Relaxed structures from a DFT study of trisilylamine adsorbed on Si(100)-(2×1), with one Cl on each dimer atom

They can include metastable forms and reference structures, such as a clean host or a free molecule. Learned potentials proposed many of the starting structures, and made any amorphous part.

A slab (Cl8H25NSi59), relaxed in r2SCAN+rVV10 with the first 32 atoms held:
93
Lattice="10.8715 0 0 0 10.8715 0 0 0 32" pbc="T T F"
H 0.805 0.805 5.004
H 6.24 0.804 5
H 1.913 1.913 5.004
H 7.35 1.914 5
H 3.523 3.523 5.004
H 8.958 3.522 5
H 4.63 4.63 5.004
H 10.068 4.632 5
H 0.804 6.24 5
H 6.241 6.241 5.004
H 7.348 7.348 5.004
H 1.914 7.35 5
H 3.522 8.958 5
H 8.959 8.959 5.004
H 4.632 10.068 5
H 10.066 10.066 5.004
Si 0 0 5.927
Si 5.436 0 5.927
Si 2.718 2.718 5.927
Si 8.154 2.718 5.927
Si 0 5.436 5.927
Si 5.436 5.436 5.927
Si 2.718 8.154 5.927
Si 8.154 8.154 5.927
Si 4.077 1.359 7.286
Si 9.513 1.359 7.286
Si 1.359 4.077 7.286
Si 6.795 4.077 7.286
Si 4.077 6.795 7.286
Si 9.513 6.795 7.286
Si 1.359 9.513 7.286
Si 6.795 9.513 7.286
Si 8.132 0.022 8.643
Si 5.458 2.696 8.642
Si 10.85 2.74 8.643
Si 8.176 5.414 8.642
Si 2.696 5.457 8.643
Si 0.021 8.133 8.643
Si 5.414 8.176 8.643
Si 2.74 10.85 8.642
Si 1.359 1.358 9.921
Si 4.077 4.076 9.921
Si 6.796 6.795 9.921
Si 9.513 9.513 9.924
Si 6.795 1.359 10.078
Si 9.511 4.077 10.076
Si 1.359 6.795 10.076
Si 4.077 9.514 10.076
Si 0 0.001 11.246
Si 2.719 2.715 11.242
Si 5.438 5.436 11.241
Si 8.154 8.154 11.245
Si 5.436 0.001 11.475
Si 8.153 2.718 11.475
Si 10.87 5.437 11.471
Si 2.718 8.156 11.471
Si 9.579 1.295 12.726
Si 4.011 1.425 12.727
Si 1.422 4.009 12.717
Si 6.729 4.143 12.725
Si 4.145 6.732 12.717
Si 9.447 6.86 12.726
Si 6.859 9.447 12.726
Si 1.294 9.578 12.726
Si 2.215 0.503 13.94
Si 0.506 2.216 13.939
Si 4.928 3.227 13.938
Si 3.217 4.937 13.921
Si 7.65 5.939 13.938
Si 5.939 7.648 13.938
Si 10.367 8.658 13.938
Si 8.656 10.369 13.937
Cl 2.696 5.453 15.846
Cl 2.71 0.002 15.875
Cl 0.02 2.719 15.876
Cl 5.412 2.747 15.88
Cl 8.148 5.445 15.873
Cl 5.437 8.133 15.874
Cl 10.856 8.168 15.877
Cl 8.159 10.868 15.872
H 10.722 5.541 17.826
H 2.942 8.092 17.759
H 3.505 3.727 18.512
H 4.739 5.799 18.815
Si 2.275 7.655 19.01
H 0.895 8.203 19.044
H 0.773 3.714 19.125
Si 0.583 5.185 19.068
N 2.151 5.926 19.098
Si 3.595 4.981 19.295
H 10.63 5.613 20.226
H 3.047 8.19 20.16
H 3.83 4.629 20.719

A slab (Cl8H25NSi59), relaxed in r2SCAN+rVV10 with the first 32 atoms held:
93
Lattice="10.8715 0 0 0 10.8715 0 0 0 32" pbc="T T F"
H 0.805 0.805 5.004
H 6.24 0.804 5
H 1.913 1.913 5.004
H 7.35 1.914 5
H 3.523 3.523 5.004
H 8.958 3.522 5
H 4.63 4.63 5.004
H 10.068 4.632 5
H 0.804 6.24 5
H 6.241 6.241 5.004
H 7.348 7.348 5.004
H 1.914 7.35 5
H 3.522 8.958 5
H 8.959 8.959 5.004
H 4.632 10.068 5
H 10.066 10.066 5.004
Si 0 0 5.927
Si 5.436 0 5.927
Si 2.718 2.718 5.927
Si 8.154 2.718 5.927
Si 0 5.436 5.927
Si 5.436 5.436 5.927
Si 2.718 8.154 5.927
Si 8.154 8.154 5.927
Si 4.077 1.359 7.286
Si 9.513 1.359 7.286
Si 1.359 4.077 7.286
Si 6.795 4.077 7.286
Si 4.077 6.795 7.286
Si 9.513 6.795 7.286
Si 1.359 9.513 7.286
Si 6.795 9.513 7.286
Si 8.132 0.022 8.642
Si 5.457 2.697 8.643
Si 10.85 2.74 8.643
Si 8.175 5.415 8.643
Si 2.696 5.458 8.642
Si 0.022 8.132 8.643
Si 5.415 8.175 8.643
Si 2.74 10.85 8.643
Si 1.359 1.36 9.921
Si 4.077 4.079 9.921
Si 6.795 6.795 9.924
Si 9.511 9.512 9.921
Si 6.796 1.359 10.076
Si 9.513 4.077 10.078
Si 1.359 6.793 10.077
Si 4.077 9.512 10.076
Si 10.87 0 11.241
Si 2.717 2.722 11.242
Si 5.435 5.436 11.246
Si 8.154 8.154 11.247
Si 5.438 -0.001 11.472
Si 8.154 2.718 11.474
Si 0 5.436 11.476
Si 2.719 8.151 11.473
Si 9.578 1.292 12.723
Si 4.013 1.427 12.716
Si 1.425 4.011 12.728
Si 6.729 4.142 12.727
Si 4.142 6.728 12.728
Si 9.448 6.861 12.728
Si 6.86 9.447 12.727
Si 1.291 9.576 12.717
Si 2.217 0.502 13.92
Si 0.504 2.21 13.937
Si 4.932 3.219 13.938
Si 3.222 4.93 13.943
Si 7.65 5.939 13.94
Si 5.939 7.65 13.941
Si 10.37 8.659 13.938
Si 8.658 10.368 13.939
Cl 2.74 0 15.848
Cl 0.007 2.692 15.875
Cl 5.43 2.713 15.872
Cl 2.727 5.424 15.88
Cl 8.148 5.442 15.875
Cl 5.443 8.144 15.877
Cl 0.005 8.178 15.875
Cl 8.161 10.862 15.875
H 5.627 0.094 17.827
H 2.49 2.564 17.877
H 1.981 9.067 18.399
H 0.736 0.221 18.899
H 4.737 9.043 19.006
Si 4.906 10.518 19.046
N 3.326 0.358 19.125
Si 3.178 2.088 19.101
H 4.552 2.651 19.142
Si 1.901 10.254 19.285
H 5.729 0.008 20.227
H 2.416 2.567 20.281
H 1.706 9.781 20.679

A slab (Cl8H25NSi59), relaxed in r2SCAN+rVV10 with the first 32 atoms held:
93
Lattice="10.8715 0 0 0 10.8715 0 0 0 32" pbc="T T F"
H 0.805 0.805 5.004
H 6.24 0.804 5
H 1.913 1.913 5.004
H 7.35 1.914 5
H 3.523 3.523 5.004
H 8.958 3.522 5
H 4.63 4.63 5.004
H 10.068 4.632 5
H 0.804 6.24 5
H 6.241 6.241 5.004
H 7.348 7.348 5.004
H 1.914 7.35 5
H 3.522 8.958 5
H 8.959 8.959 5.004
H 4.632 10.068 5
H 10.066 10.066 5.004
Si 0 0 5.927
Si 5.436 0 5.927
Si 2.718 2.718 5.927
Si 8.154 2.718 5.927
Si 0 5.436 5.927
Si 5.436 5.436 5.927
Si 2.718 8.154 5.927
Si 8.154 8.154 5.927
Si 4.077 1.359 7.286
Si 9.513 1.359 7.286
Si 1.359 4.077 7.286
Si 6.795 4.077 7.286
Si 4.077 6.795 7.286
Si 9.513 6.795 7.286
Si 1.359 9.513 7.286
Si 6.795 9.513 7.286
Si 8.132 0.022 8.643
Si 5.458 2.696 8.642
Si 10.85 2.74 8.643
Si 8.176 5.414 8.643
Si 2.696 5.458 8.643
Si 0.022 8.132 8.642
Si 5.414 8.176 8.643
Si 2.739 10.851 8.643
Si 1.359 1.359 9.924
Si 4.077 4.076 9.921
Si 6.795 6.795 9.922
Si 9.514 9.513 9.922
Si 6.795 1.36 10.077
Si 9.513 4.077 10.078
Si 1.358 6.795 10.077
Si 4.076 9.513 10.077
Si 0 0 11.246
Si 2.718 2.719 11.246
Si 5.436 5.433 11.242
Si 8.156 8.154 11.243
Si 5.435 0.002 11.472
Si 8.154 2.718 11.475
Si 0 5.436 11.476
Si 2.716 8.155 11.472
Si 9.578 1.294 12.727
Si 4.012 1.426 12.726
Si 1.425 4.012 12.727
Si 6.728 4.142 12.726
Si 4.14 6.727 12.718
Si 9.448 6.862 12.727
Si 6.863 9.45 12.719
Si 1.293 9.579 12.727
Si 2.216 0.503 13.94
Si 0.504 2.215 13.94
Si 4.932 3.222 13.942
Si 3.221 4.934 13.939
Si 7.647 5.942 13.936
Si 5.937 7.652 13.922
Si 10.368 8.659 13.942
Si 8.655 10.369 13.941
Cl 2.718 0.003 15.873
Cl 0.007 2.713 15.875
Cl 5.427 2.726 15.877
Cl 2.725 5.439 15.873
Cl 8.133 5.453 15.877
Cl -0.001 8.162 15.876
Cl 5.426 8.158 15.852
Cl 8.147 10.87 15.872
H 8.201 8.324 17.841
H 5.488 5.419 17.936
H 4.012 9.335 18.381
H 3.64 6.569 19.01
H 6.138 10.314 19.018
Si 5.083 6.232 19.11
H 8.123 6.27 19.124
Si 7.7 7.693 19.087
N 5.966 7.724 19.166
Si 5.152 9.245 19.327
H 8.295 8.41 20.243
H 5.303 5.42 20.333
H 4.63 9.457 20.7

A slab (Cl8H25NSi59), relaxed in r2SCAN+rVV10 with the first 32 atoms held:
93
Lattice="10.8715 0 0 0 10.8715 0 0 0 32" pbc="T T F"
H 0.805 0.805 5.004
H 6.24 0.804 5
H 1.913 1.913 5.004
H 7.35 1.914 5
H 3.523 3.523 5.004
H 8.958 3.522 5
H 4.63 4.63 5.004
H 10.068 4.632 5
H 0.804 6.24 5
H 6.241 6.241 5.004
H 7.348 7.348 5.004
H 1.914 7.35 5
H 3.522 8.958 5
H 8.959 8.959 5.004
H 4.632 10.068 5
H 10.066 10.066 5.004
Si 0 0 5.927
Si 5.436 0 5.927
Si 2.718 2.718 5.927
Si 8.154 2.718 5.927
Si 0 5.436 5.927
Si 5.436 5.436 5.927
Si 2.718 8.154 5.927
Si 8.154 8.154 5.927
Si 4.077 1.359 7.286
Si 9.513 1.359 7.286
Si 1.359 4.077 7.286
Si 6.795 4.077 7.286
Si 4.077 6.795 7.286
Si 9.513 6.795 7.286
Si 1.359 9.513 7.286
Si 6.795 9.513 7.286
Si 8.132 0.022 8.643
Si 5.458 2.696 8.642
Si 10.85 2.74 8.643
Si 8.176 5.414 8.643
Si 2.696 5.458 8.643
Si 0.022 8.132 8.642
Si 5.414 8.176 8.643
Si 2.739 10.851 8.643
Si 1.359 1.359 9.923
Si 4.077 4.076 9.921
Si 6.795 6.794 9.922
Si 9.514 9.513 9.921
Si 6.795 1.36 10.077
Si 9.513 4.077 10.078
Si 1.358 6.795 10.077
Si 4.077 9.513 10.077
Si 0 0 11.245
Si 2.718 2.718 11.245
Si 5.436 5.433 11.242
Si 8.156 8.154 11.242
Si 5.435 0.003 11.472
Si 8.154 2.718 11.475
Si 0 5.436 11.475
Si 2.716 8.155 11.473
Si 9.578 1.294 12.726
Si 4.011 1.425 12.726
Si 1.425 4.012 12.726
Si 6.728 4.142 12.727
Si 4.14 6.727 12.719
Si 9.448 6.861 12.726
Si 6.862 9.45 12.718
Si 1.293 9.578 12.727
Si 2.215 0.503 13.94
Si 0.504 2.214 13.94
Si 4.931 3.222 13.942
Si 3.221 4.935 13.94
Si 7.648 5.942 13.936
Si 5.938 7.653 13.922
Si 10.368 8.658 13.941
Si 8.656 10.368 13.938
Cl 2.715 0.001 15.873
Cl 0.005 2.712 15.874
Cl 5.428 2.719 15.875
Cl 2.72 5.443 15.871
Cl 8.136 5.456 15.877
Cl 5.431 8.161 15.852
Cl 10.863 8.163 15.878
Cl 8.15 10.864 15.872
H 5.266 5.371 17.844
H 8.158 8.094 17.933
H 4.225 9.544 18.376
H 3.267 7.419 19.043
H 6.996 9.942 18.996
H 7.322 5.46 19.12
Si 5.897 5.876 19.087
Si 7.343 8.502 19.105
N 5.857 7.609 19.168
Si 4.332 8.415 19.332
H 5.187 5.276 20.246
H 8.157 8.295 20.329
H 4.129 8.95 20.703
